Relaxed point defects in TaBeB (P63/mmc)

Each is one defect in a periodic cell, named by the atoms that it adds and removes. Nearby atoms may have rearranged, and its site needn't be the most stable one. Unless it was free, the lattice is the bulk crystal's, which may come from another functional.

One interstitial H atom (B6Be6HTa6), relaxed in r2SCAN with the lattice free:
19
Lattice="-4.8936 -2.8253 0 4.8936 -2.8253 0 0 0 6.4964" pbc="T T T"
Ta -1.623 -2.841 0.013
Ta 1.63 -2.825 0.013
Ta -0.01 -0.016 0.013
B -3.263 -1.894 1.536
Be 0.002 -3.78 1.633
B -0.001 -1.894 1.634
B 3.261 -1.894 1.634
Be -1.635 -0.954 1.633
Be 1.63 -0.949 1.633
Ta -1.6 -2.854 3.268
Ta 1.63 -2.799 3.268
Ta -0.033 -0.029 3.268
H -3.263 -1.894 3.371
B -0.015 -3.77 4.916
Be -3.263 -1.894 4.917
Be -0.001 -1.894 4.892
Be 3.261 -1.894 4.892
B 1.63 -0.968 4.916
B -1.618 -0.944 4.916
